Relaxed structures from a DFT study of S substituting for Ni at the metastable form of the coincidence interface of Si-terminated NiSi2(111) with N-terminated TiN(111)

They can include metastable forms and reference structures, such as a clean host or a free molecule. Learned potentials proposed many of the starting structures, and made any amorphous part.

A periodic cell (N48Ni35SSi72Ti36), relaxed in r2SCAN with the first 45 atoms held:
192
Lattice="9.52 3.2978 0 -7.616 6.5957 0 -0.0978 -0.2688 24.8727" pbc="T T T"
Ti 0.23 1.734 19.207
Ti 2.212 3.739 19.192
Ti -0.53 4.455 19.18
Ti 3.134 1.023 19.334
Ti -2.58 2.3 19.33
Ti -3.425 4.989 19.309
Ti -6.394 5.539 19.324
Ti 4.136 5.991 19.331
Ti 1.374 6.605 19.339
Ti 7.956 2.834 19.395
Ti 5.018 3.283 19.395
Ti -1.523 7.114 19.366
N 4.733 1.567 20.428
N 1.815 2.122 20.371
N -0.968 2.896 20.363
N 6.617 3.94 20.432
N 1.079 4.915 20.362
N 0.097 7.712 20.428
N 0.018 0.171 20.532
N 3.673 4.339 20.528
N -1.768 5.422 20.497
N -3.869 3.402 20.581
N -4.79 5.954 20.581
N 2.978 7.175 20.591
Si -5.063 4.414 21.464
Si 0.92 1.249 21.676
Si -1.271 4.122 21.666
Si 2.285 4.577 21.665
Si 6.45 4.294 22.107
Si 0.495 7.688 22.103
Si -3.096 7.839 22.106
Ni -3.22 3.271 22.644
Ni -4.995 6.576 22.648
Ni 2.54 6.683 22.647
Ni 0.652 3.313 22.863
Ni 8.339 3.252 22.881
Ni 4.474 3.402 22.885
Ni -1.339 6.583 22.905
Si -1.232 2.18 23.397
Si 2.574 2.246 23.407
Si 0.606 5.511 23.41
Si 6.363 2.216 23.459
Si -3.17 5.428 23.485
Si 4.391 5.565 23.486
Si 2.633 8.836 23.491
Si -3.105 3.557 0.07
Si -4.945 6.844 0.07
Si 2.649 6.906 0.072
Si 0.744 3.572 0.195
Si 4.52 3.621 0.214
Si 8.414 3.565 0.21
Si -1.196 6.82 0.226
Ni 2.656 2.425 0.916
Ni -1.201 2.477 0.901
Ni 6.452 2.469 0.919
Ni 0.769 5.798 0.924
Ni -3.108 5.721 0.967
Ni 4.522 5.815 0.984
Ni 2.697 9.058 0.978
Si -1.162 4.666 1.65
Si 0.73 1.374 1.665
Si 2.637 4.649 1.669
Si 6.435 4.678 1.676
Si -3.07 7.937 1.686
Si 0.76 7.977 1.693
Si -4.977 4.666 1.787
Si 2.638 2.436 3.234
Si -1.188 2.462 3.218
Si 6.447 2.458 3.249
Si 0.734 5.766 3.239
Si -3.112 5.744 3.266
Si 4.534 5.781 3.283
Si 2.658 9.042 3.28
Ni -1.188 4.666 3.949
Ni 0.712 1.36 3.977
Ni 2.628 4.629 3.984
Ni 6.448 4.66 3.995
Ni -3.077 7.94 4.012
Ni 0.741 7.957 4.026
Ni -4.983 4.659 4.152
Si 0.699 3.557 4.738
Si -3.057 3.546 4.819
Si 4.548 3.551 4.756
Si 8.344 3.559 4.796
Si -1.174 6.847 4.769
Si 2.624 6.817 4.824
Si -5.002 6.884 4.831
Si 0.679 1.365 6.325
Si 2.617 4.603 6.311
Si -1.212 4.658 6.289
Si 6.456 4.651 6.33
Si -3.07 7.943 6.349
Si 0.731 7.914 6.358
Si -4.994 4.65 6.458
Ni 4.573 3.538 7.037
Ni 0.63 3.561 6.998
Ni -3.045 3.535 7.145
Ni 8.331 3.534 7.107
Ni -1.173 6.829 7.061
Ni 2.614 6.759 7.138
Ni -5.03 6.95 7.147
Si 6.469 2.394 7.896
Si 2.572 2.642 7.91
Si 0.662 5.681 7.948
Si 4.589 5.7 7.903
Si -3.069 5.755 7.854
Si 2.566 8.986 7.883
Si -1.173 2.361 8
Si 0.54 3.487 9.391
Si 4.742 3.479 9.392
Si -5.044 6.59 9.36
Si 2.617 6.409 9.506
Si -1.167 6.695 9.45
Si 8.367 3.325 9.61
Si -2.881 3.361 9.604
Ni 6.42 2.241 10.144
Ni 2.624 3.768 10.117
Ni -3.078 5.629 10.09
Ni 2.565 8.654 10.116
Ni 4.689 5.536 10.204
Ni -1.06 2.185 10.325
Ni 0.618 5.562 10.271
Si -4.923 4.471 10.546
S 2.786 1.654 10.734
Si 6.596 4.275 11.293
Si 0.51 7.707 11.259
Si -2.783 7.762 11.345
Si -1.378 4.904 11.378
Si 0.175 1.769 12.202
Si 2.134 4.039 12.26
Si -6.277 5.528 12.277
Si 4.244 6.09 12.32
N 0.179 0.125 13.023
N 4.765 1.592 13.045
N 1.74 2.418 13.041
N -1.803 5.378 13.042
N 0.147 7.719 13.018
N 6.651 3.919 13.054
N 3.678 4.543 13.092
N 3.005 7.21 13.102
N -4.871 6.039 13.219
N -0.883 2.685 13.272
N -3.905 3.25 13.271
N 1.044 4.948 13.26
Ti 6.367 2.177 14.172
Ti -2.245 3.795 14.215
Ti -0.285 6.072 14.181
Ti -3.191 6.554 14.167
Ti -1.334 1.074 14.347
Ti 3.55 2.718 14.287
Ti 1.633 0.63 14.442
Ti 5.429 4.866 14.376
Ti 1.553 8.281 14.354
Ti 0.593 3.363 14.463
Ti -5.026 4.431 14.498
Ti 2.522 5.586 14.497
N 3.239 1.103 15.543
N 5.083 3.257 15.545
N -1.565 7.15 15.472
N 0.309 1.662 15.599
N -2.551 2.188 15.57
N 7.919 2.752 15.556
N 2.26 3.858 15.589
N -0.652 4.444 15.554
N -3.435 4.959 15.556
N -6.349 5.543 15.617
N 4.134 6.051 15.648
N 1.255 6.659 15.583
Ti 0.013 0.017 16.83
Ti 4.776 1.641 16.78
Ti 1.937 2.21 16.807
Ti -0.961 2.742 16.798
Ti -3.817 3.298 16.833
Ti 6.646 3.833 16.829
Ti 3.826 4.415 16.837
Ti 0.966 5 16.81
Ti -1.903 5.51 16.753
Ti -4.714 6.064 16.815
Ti 0.037 7.726 16.815
Ti 2.868 7.208 16.869
N 1.584 0.554 18.036
N 3.532 2.702 18.049
N 0.639 3.314 17.966
N -2.216 3.889 18.021
N 2.572 5.512 18.041
N -0.284 6.108 18.041
N -1.325 1.116 18.056
N 6.351 2.204 18.114
N -5.058 4.422 18.085
N 5.396 4.931 18.088
N -3.133 6.606 18.067
N 1.578 8.285 18.093

A periodic cell (N48Ni35SSi72Ti36), relaxed in r2SCAN with the first 45 atoms held:
192
Lattice="9.52 3.2978 0 -7.616 6.5957 0 -0.0978 -0.2688 24.8727" pbc="T T T"
Ti 0.23 1.734 19.207
Ti 2.212 3.739 19.192
Ti -0.53 4.455 19.18
Ti 3.134 1.023 19.334
Ti -2.58 2.3 19.33
Ti -3.425 4.989 19.309
Ti -6.394 5.539 19.324
Ti 4.136 5.991 19.331
Ti 1.374 6.605 19.339
Ti 7.956 2.834 19.395
Ti 5.018 3.283 19.395
Ti -1.523 7.114 19.366
N 4.733 1.567 20.428
N 1.815 2.122 20.371
N -0.968 2.896 20.363
N 6.617 3.94 20.432
N 1.079 4.915 20.362
N 0.097 7.712 20.428
N 0.018 0.171 20.532
N 3.673 4.339 20.528
N -1.768 5.422 20.497
N -3.869 3.402 20.581
N -4.79 5.954 20.581
N 2.978 7.175 20.591
Si -5.063 4.414 21.464
Si 0.92 1.249 21.676
Si -1.271 4.122 21.666
Si 2.285 4.577 21.665
Si 6.45 4.294 22.107
Si 0.495 7.688 22.103
Si -3.096 7.839 22.106
Ni -3.22 3.271 22.644
Ni -4.995 6.576 22.648
Ni 2.54 6.683 22.647
Ni 0.652 3.313 22.863
Ni 8.339 3.252 22.881
Ni 4.474 3.402 22.885
Ni -1.339 6.583 22.905
Si -1.232 2.18 23.397
Si 2.574 2.246 23.407
Si 0.606 5.511 23.41
Si 6.363 2.216 23.459
Si -3.17 5.428 23.485
Si 4.391 5.565 23.486
Si 2.633 8.836 23.491
Si -3.068 3.596 0.072
Si -4.905 6.877 0.072
Si 2.687 6.953 0.077
Si 0.789 3.612 0.197
Si 8.45 3.622 0.21
Si 4.553 3.661 0.213
Si -1.136 6.872 0.223
Ni -1.159 2.534 0.917
Ni 2.703 2.458 0.93
Ni 6.489 2.525 0.914
Ni 0.821 5.847 0.922
Ni -3.03 5.778 0.96
Ni 4.563 5.856 0.972
Ni 2.731 9.123 0.982
Si 0.773 1.438 1.697
Si -4.914 4.73 1.727
Si -1.095 4.722 1.681
Si 2.683 4.691 1.673
Si 6.481 4.732 1.682
Si -3.013 7.99 1.704
Si 0.8 8.036 1.686
Si -1.11 2.547 3.241
Si 6.516 2.551 3.248
Si 0.818 5.857 3.238
Si 2.722 2.508 3.251
Si -2.988 5.833 3.256
Si -6.783 5.852 3.278
Si 4.606 5.858 3.264
Ni 0.792 1.47 4.037
Ni 2.697 4.704 3.988
Ni -4.866 4.765 4.038
Ni -1.067 4.753 4.002
Ni 6.511 4.751 4.004
Ni -2.977 8.02 4.047
Ni 0.806 8.065 4.006
Si 2.731 6.941 4.697
Si 4.623 3.64 4.776
Si -2.972 3.651 4.79
Si 8.416 3.663 4.814
Si -1.063 6.942 4.817
Si -4.912 6.958 4.818
Si 0.805 3.648 4.854
Si 2.729 4.733 6.317
Si -4.842 4.795 6.344
Si -1.066 4.756 6.343
Si 6.536 4.755 6.342
Si 0.868 8.074 6.336
Si 0.81 1.49 6.412
Si -2.955 8.055 6.38
Ni 2.827 6.957 6.923
Ni -2.94 3.657 7.09
Ni 4.643 3.66 7.065
Ni 8.425 3.678 7.125
Ni -1.004 6.943 7.14
Ni -4.891 6.99 7.129
Ni 0.8 3.703 7.223
Si -2.976 5.864 7.842
Si 0.954 5.914 7.833
Si 2.755 2.62 7.949
Si 6.52 2.578 7.916
Si -6.805 5.814 7.917
Si 4.656 5.839 7.856
Si -1.102 2.537 8.058
Si 2.657 6.754 9.287
Si -3.05 3.703 9.42
Si -1.317 6.964 9.442
Si 4.595 3.647 9.537
Si -5.039 7.156 9.524
Si 0.657 3.549 9.59
Si 8.257 3.655 9.575
Ni 4.634 5.818 10.141
Ni -3.227 5.977 10.067
Ni 0.644 1.334 10.235
Ni 6.422 2.446 10.164
Ni 2.661 2.784 10.231
Ni 2.356 8.784 10.174
Ni -1.386 2.632 10.401
Si -5.003 4.753 10.51
S 0.105 5.691 10.629
Si 4.512 1.565 11.213
Si 6.481 4.422 11.332
Si 0.447 8.02 11.344
Si -1.825 4.841 11.43
Si 2.24 3.821 12.219
Si 0.229 1.697 12.291
Si -6.332 5.531 12.301
Si 4.207 6.103 12.276
N 4.683 1.621 12.989
N 0.106 7.721 13.041
N 0.126 0.075 13.123
N 1.781 2.285 13.117
N 6.621 3.935 13.064
N 3.691 4.52 13.058
N -1.89 5.375 13.08
N 2.98 7.204 13.095
N 1.082 4.844 13.152
N -4.906 6.032 13.232
N -0.878 2.643 13.258
N -3.934 3.25 13.251
Ti -0.283 6.032 14.144
Ti -3.198 6.568 14.134
Ti 6.318 2.161 14.157
Ti -2.258 3.76 14.245
Ti 3.533 2.707 14.337
Ti -1.371 1.051 14.352
Ti 0.593 3.345 14.44
Ti 5.389 4.872 14.366
Ti 2.499 5.546 14.44
Ti 1.536 8.264 14.39
Ti 1.629 0.61 14.484
Ti -5.038 4.425 14.49
N -1.577 7.134 15.444
N -0.66 4.427 15.531
N 3.234 1.085 15.561
N 0.293 1.648 15.616
N -2.57 2.176 15.575
N 7.896 2.735 15.564
N 5.078 3.252 15.553
N 2.246 3.848 15.585
N -3.453 4.949 15.552
N -6.364 5.519 15.633
N 4.112 6.038 15.633
N 1.24 6.63 15.561
Ti -1.914 5.502 16.731
Ti 0.003 0.003 16.845
Ti 4.765 1.628 16.79
Ti 1.93 2.204 16.819
Ti -0.966 2.741 16.798
Ti -3.83 3.279 16.836
Ti 6.638 3.829 16.83
Ti 3.817 4.407 16.834
Ti 0.953 4.987 16.786
Ti -4.729 6.047 16.828
Ti 0.018 7.709 16.804
Ti 2.853 7.181 16.859
N 1.578 0.549 18.041
N 0.632 3.313 17.968
N -2.225 3.885 18.016
N 2.562 5.5 18.037
N -0.289 6.098 18.034
N -1.331 1.115 18.056
N 6.349 2.195 18.113
N 3.53 2.697 18.052
N -5.069 4.409 18.082
N 5.387 4.926 18.091
N -3.135 6.598 18.066
N 1.57 8.273 18.09

A periodic cell (N48Ni35SSi72Ti36), relaxed in r2SCAN with the first 45 atoms held:
192
Lattice="9.52 3.2978 0 -7.616 6.5957 0 -0.0978 -0.2688 24.8727" pbc="T T T"
Ti 0.23 1.734 19.207
Ti 2.212 3.739 19.192
Ti -0.53 4.455 19.18
Ti 3.134 1.023 19.334
Ti -2.58 2.3 19.33
Ti -3.425 4.989 19.309
Ti -6.394 5.539 19.324
Ti 4.136 5.991 19.331
Ti 1.374 6.605 19.339
Ti 7.956 2.834 19.395
Ti 5.018 3.283 19.395
Ti -1.523 7.114 19.366
N 4.733 1.567 20.428
N 1.815 2.122 20.371
N -0.968 2.896 20.363
N 6.617 3.94 20.432
N 1.079 4.915 20.362
N 0.097 7.712 20.428
N 0.018 0.171 20.532
N 3.673 4.339 20.528
N -1.768 5.422 20.497
N -3.869 3.402 20.581
N -4.79 5.954 20.581
N 2.978 7.175 20.591
Si -5.063 4.414 21.464
Si 0.92 1.249 21.676
Si -1.271 4.122 21.666
Si 2.285 4.577 21.665
Si 6.45 4.294 22.107
Si 0.495 7.688 22.103
Si -3.096 7.839 22.106
Ni -3.22 3.271 22.644
Ni -4.995 6.576 22.648
Ni 2.54 6.683 22.647
Ni 0.652 3.313 22.863
Ni 8.339 3.252 22.881
Ni 4.474 3.402 22.885
Ni -1.339 6.583 22.905
Si -1.232 2.18 23.397
Si 2.574 2.246 23.407
Si 0.606 5.511 23.41
Si 6.363 2.216 23.459
Si -3.17 5.428 23.485
Si 4.391 5.565 23.486
Si 2.633 8.836 23.491
Si -3.098 3.58 0.067
Si -4.935 6.865 0.071
Si 2.654 6.927 0.07
Si 0.746 3.588 0.192
Si 4.526 3.645 0.211
Si 8.421 3.589 0.21
Si -1.189 6.844 0.225
Ni -1.201 2.503 0.908
Ni 2.663 2.453 0.916
Ni 6.454 2.498 0.915
Ni 0.773 5.815 0.907
Ni -3.091 5.747 0.977
Ni 4.531 5.845 0.965
Ni 2.709 9.085 0.98
Si 0.737 1.405 1.661
Si -1.148 4.692 1.665
Si 2.649 4.684 1.652
Si 6.434 4.709 1.679
Si -3.063 7.966 1.688
Si 0.765 7.999 1.665
Si -4.96 4.692 1.784
Si -1.182 2.505 3.227
Si 2.649 2.49 3.231
Si 6.45 2.497 3.242
Si 0.754 5.803 3.218
Si -3.086 5.783 3.278
Si 4.554 5.828 3.263
Si 2.68 9.083 3.277
Ni 0.723 1.414 3.973
Ni -1.151 4.709 3.979
Ni 2.657 4.698 3.955
Ni 6.443 4.703 4.001
Ni -3.074 7.987 4.017
Ni 0.751 7.989 3.973
Ni -4.955 4.692 4.151
Si 0.755 3.612 4.737
Si 8.351 3.59 4.742
Si -3.024 3.59 4.837
Si 4.546 3.603 4.767
Si -4.999 6.919 4.817
Si -1.155 6.904 4.764
Si 2.633 6.879 4.804
Si 0.71 1.422 6.307
Si -1.129 4.726 6.321
Si 2.663 4.711 6.295
Si 6.449 4.686 6.335
Si -3.103 8.013 6.346
Si 0.752 7.978 6.301
Si -4.951 4.695 6.456
Ni 8.335 3.557 7.014
Ni 0.783 3.651 7.002
Ni 4.535 3.608 7.059
Ni -5.037 6.947 7.133
Ni -1.16 6.93 7.057
Ni 2.633 6.867 7.121
Ni -2.94 3.559 7.164
Si -3.076 5.869 7.829
Si -0.971 2.414 7.943
Si 6.398 2.532 7.872
Si 2.63 2.59 7.947
Si 0.688 5.825 7.933
Si 4.552 5.775 7.878
Si 2.588 9.058 7.906
Si 8.227 3.433 9.378
Si -3.189 3.752 9.386
Si 0.759 3.77 9.388
Si -1.344 7.063 9.439
Si 4.397 3.688 9.495
Si -5.243 7.125 9.524
Si 2.402 6.837 9.559
Ni 6.302 2.595 10.132
Ni 4.464 5.883 10.123
Ni -3.237 6.013 10.058
Ni -0.053 1.821 10.16
Ni 0.372 5.832 10.199
Ni 2.438 9.067 10.198
Ni 2.522 2.695 10.256
Si -5.029 4.806 10.537
S -1.855 2.825 10.894
Si 4.449 1.573 11.212
Si 0.383 7.908 11.238
Si -1.545 5.226 11.366
Si 6.249 4.359 11.454
Si 2.225 3.854 12.207
Si 0.347 1.67 12.303
Si 4.214 6.117 12.281
Si -6.282 5.519 12.355
N 4.685 1.633 12.989
N 0.108 7.757 13.006
N 0.171 0.071 13.123
N 1.83 2.29 13.136
N 6.613 3.933 13.11
N 3.689 4.527 13.054
N 1.083 4.864 13.149
N -1.854 5.414 13.062
N 2.987 7.211 13.114
N -0.813 2.617 13.253
N -3.928 3.26 13.262
N -4.872 6.037 13.265
Ti -0.254 6.049 14.145
Ti -3.174 6.582 14.147
Ti 6.337 2.159 14.164
Ti -2.232 3.793 14.222
Ti 3.547 2.712 14.334
Ti -1.351 1.065 14.351
Ti 0.611 3.356 14.437
Ti 5.385 4.9 14.406
Ti 2.513 5.552 14.447
Ti 1.527 8.261 14.371
Ti 1.649 0.606 14.519
Ti -5.019 4.429 14.512
N -1.565 7.14 15.45
N -0.649 4.433 15.523
N 3.25 1.093 15.574
N 0.303 1.652 15.619
N -2.554 2.189 15.569
N 7.907 2.745 15.559
N 5.087 3.258 15.56
N 2.254 3.853 15.589
N -3.433 4.951 15.554
N -6.357 5.522 15.641
N 4.12 6.044 15.645
N 1.249 6.638 15.562
Ti -1.899 5.509 16.731
Ti 0.007 0.003 16.85
Ti 4.772 1.636 16.8
Ti 1.936 2.208 16.823
Ti -0.961 2.742 16.793
Ti -3.816 3.28 16.839
Ti 6.646 3.833 16.832
Ti 3.819 4.411 16.844
Ti 0.955 4.993 16.785
Ti -4.71 6.049 16.838
Ti 0.025 7.716 16.802
Ti 2.861 7.185 16.857
N 1.583 0.548 18.042
N 0.635 3.317 17.968
N -2.218 3.889 18.016
N 2.563 5.503 18.04
N -0.283 6.101 18.036
N -1.326 1.117 18.057
N 6.355 2.199 18.115
N 3.535 2.699 18.057
N -5.064 4.41 18.085
N 5.392 4.929 18.092
N -3.126 6.6 18.071
N 1.574 8.274 18.092

A periodic cell (N48Ni35SSi72Ti36), relaxed in r2SCAN with the first 45 atoms held:
192
Lattice="9.52 3.2978 0 -7.616 6.5957 0 -0.0978 -0.2688 24.8727" pbc="T T T"
Ti 0.23 1.734 19.207
Ti 2.212 3.739 19.192
Ti -0.53 4.455 19.18
Ti 3.134 1.023 19.334
Ti -2.58 2.3 19.33
Ti -3.425 4.989 19.309
Ti -6.394 5.539 19.324
Ti 4.136 5.991 19.331
Ti 1.374 6.605 19.339
Ti 7.956 2.834 19.395
Ti 5.018 3.283 19.395
Ti -1.523 7.114 19.366
N 4.733 1.567 20.428
N 1.815 2.122 20.371
N -0.968 2.896 20.363
N 6.617 3.94 20.432
N 1.079 4.915 20.362
N 0.097 7.712 20.428
N 0.018 0.171 20.532
N 3.673 4.339 20.528
N -1.768 5.422 20.497
N -3.869 3.402 20.581
N -4.79 5.954 20.581
N 2.978 7.175 20.591
Si -5.063 4.414 21.464
Si 0.92 1.249 21.676
Si -1.271 4.122 21.666
Si 2.285 4.577 21.665
Si 6.45 4.294 22.107
Si 0.495 7.688 22.103
Si -3.096 7.839 22.106
Ni -3.22 3.271 22.644
Ni -4.995 6.576 22.648
Ni 2.54 6.683 22.647
Ni 0.652 3.313 22.863
Ni 8.339 3.252 22.881
Ni 4.474 3.402 22.885
Ni -1.339 6.583 22.905
Si -1.232 2.18 23.397
Si 2.574 2.246 23.407
Si 0.606 5.511 23.41
Si 6.363 2.216 23.459
Si -3.17 5.428 23.485
Si 4.391 5.565 23.486
Si 2.633 8.836 23.491
Si -3.122 3.535 0.071
Si -4.958 6.82 0.073
Si 2.637 6.876 0.073
Si 0.719 3.536 0.202
Si 8.396 3.538 0.21
Si 4.505 3.579 0.211
Si -1.205 6.791 0.228
Ni -1.239 2.44 0.926
Ni 2.642 2.391 0.923
Ni 6.441 2.44 0.922
Ni 0.761 5.765 0.931
Ni -3.122 5.699 0.967
Ni 4.509 5.765 0.967
Ni 2.675 9.028 0.972
Si 0.707 1.342 1.663
Si -4.995 4.616 1.746
Si -1.18 4.636 1.654
Si 2.626 4.611 1.682
Si 6.4 4.632 1.717
Si -3.079 7.908 1.699
Si 0.739 7.943 1.701
Si -1.245 2.394 3.248
Si 2.618 2.38 3.243
Si 0.708 5.709 3.248
Si 6.419 2.398 3.262
Si -3.142 5.681 3.262
Si 4.496 5.693 3.267
Si 2.623 8.986 3.268
Ni 0.679 1.311 3.971
Ni -1.221 4.613 3.953
Ni 2.601 4.563 4.005
Ni -3.088 7.878 4.034
Ni 0.714 7.904 4.04
Ni -5.023 4.561 4.073
Ni 6.376 4.576 4.074
Si 0.663 3.501 4.746
Si -5.03 6.783 4.739
Si -3.104 3.488 4.809
Si 8.309 3.504 4.811
Si 2.594 6.747 4.823
Si -1.186 6.782 4.805
Si 4.477 3.458 4.863
Si 0.66 1.273 6.299
Si -1.257 4.575 6.291
Si -5.043 4.498 6.381
Si 2.558 4.528 6.352
Si 6.35 4.527 6.416
Si -3.106 7.825 6.374
Si 0.708 7.863 6.374
Ni 0.587 3.494 7.013
Ni -5.059 6.706 6.993
Ni -3.119 3.446 7.124
Ni 8.301 3.488 7.126
Ni -1.16 6.737 7.119
Ni 2.575 6.686 7.139
Ni 4.393 3.381 7.213
Si -3.086 5.671 7.844
Si 2.383 2.293 7.891
Si 6.426 2.336 7.927
Si 4.497 5.624 7.926
Si 2.567 8.886 7.861
Si -1.228 2.366 7.985
Si 0.718 5.628 8.023
Si -4.989 6.657 9.278
Si 0.59 3.516 9.359
Si 4.774 3.548 9.538
Si -0.991 6.738 9.541
Si 8.479 3.518 9.565
Si -2.864 3.585 9.55
Si 2.666 6.606 9.564
Ni -3.02 5.895 10.098
Ni 2.672 8.852 10.135
Ni 1.257 1.545 10.168
Ni 6.589 2.326 10.159
Ni 4.788 5.704 10.17
Ni -1.136 2.395 10.346
Ni 0.815 5.506 10.382
Si -4.804 4.61 10.598
S 3.19 2.576 10.749
Si 6.608 4.34 11.301
Si -1.364 4.882 11.342
Si 0.609 7.731 11.288
Si -2.727 7.892 11.348
Si 0.274 1.742 12.222
Si 2.082 4.123 12.166
Si -6.26 5.579 12.291
Si 4.227 6.125 12.289
N 1.77 2.447 13.033
N 3.637 4.588 13.027
N -1.792 5.377 13.014
N 0.167 7.729 13.03
N 0.174 0.126 13.067
N 4.797 1.602 13.069
N 6.646 3.938 13.052
N 3.01 7.252 13.091
N -0.854 2.673 13.227
N -4.854 6.068 13.228
N -3.911 3.265 13.258
N 1.033 4.967 13.305
Ti 6.376 2.192 14.183
Ti -2.237 3.807 14.192
Ti -0.283 6.077 14.179
Ti -3.178 6.567 14.171
Ti -1.336 1.09 14.332
Ti 3.536 2.743 14.263
Ti 5.423 4.888 14.364
Ti 1.562 8.289 14.369
Ti 1.647 0.635 14.471
Ti 0.599 3.369 14.453
Ti -5.019 4.442 14.493
Ti 2.526 5.589 14.489
N 3.249 1.116 15.544
N 5.084 3.271 15.536
N -0.651 4.448 15.546
N -3.428 4.966 15.55
N -1.559 7.16 15.477
N 0.311 1.671 15.6
N -2.55 2.196 15.557
N 7.925 2.764 15.556
N 2.263 3.868 15.584
N -6.338 5.553 15.623
N 4.137 6.06 15.641
N 1.26 6.667 15.587
Ti 0.011 0.024 16.831
Ti 4.775 1.653 16.777
Ti 1.945 2.221 16.806
Ti -0.958 2.746 16.792
Ti -3.81 3.302 16.825
Ti 6.653 3.842 16.822
Ti 3.832 4.422 16.831
Ti 0.967 5.006 16.807
Ti -1.897 5.517 16.751
Ti -4.706 6.067 16.819
Ti 0.037 7.733 16.82
Ti 2.877 7.216 16.869
N 1.588 0.558 18.035
N 3.535 2.71 18.049
N 0.639 3.317 17.965
N -2.213 3.892 18.019
N 2.575 5.515 18.039
N -0.282 6.111 18.041
N -1.326 1.121 18.056
N 6.353 2.21 18.113
N -5.053 4.424 18.085
N 5.398 4.936 18.085
N -3.129 6.611 18.066
N 1.58 8.287 18.094
